Relaxed surfaces of Ge2ZnBeN4 (Pmn21)

Miller indices refer to the conventional cell with roughly a = 6.2 Å, b = 5.3 Å, c = 5.0 Å. A slab's termination, or an adsorbate's site, needn't be the most stable one. Unless it was free, the lattice is the bulk crystal's, which may come from another functional.

A (010) slab (4 Be, 8 Ge, 16 N and 4 Zn atoms), relaxed in r2SCAN:
32
Lattice="5.0104 0 0 0 6.115 0 0 0 23.0126" pbc="T T F"
N 2.992 0 7
Zn 4.917 0 7.166
N 3.315 3.058 7.247
Be 4.917 3.058 7.468
Ge 2.537 1.533 7.907
Ge 2.537 4.582 7.907
N 0.658 1.659 7.97
N 0.658 4.456 7.97
N 3.148 1.395 9.713
N 3.148 4.72 9.713
Ge 5.004 1.526 9.758
Ge 5.004 4.589 9.758
N 0.752 0 10.486
Be 2.529 0 10.546
Zn 2.525 3.058 10.644
N 0.497 3.058 10.713
N 3.002 0 12.299
Zn 0.019 0 12.368
Be 0.024 3.058 12.467
N 3.257 3.058 12.527
Ge 2.498 1.532 13.255
N 0.643 1.662 13.299
N 0.643 4.453 13.299
Ge 2.498 4.584 13.255
N 3.163 1.398 15.043
N 3.163 4.717 15.043
Ge 0.032 1.524 15.105
Ge 0.032 4.591 15.105
Be 2.412 0 15.545
N 0.809 0 15.765
Zn 2.412 3.058 15.846
N 0.486 3.058 16.013
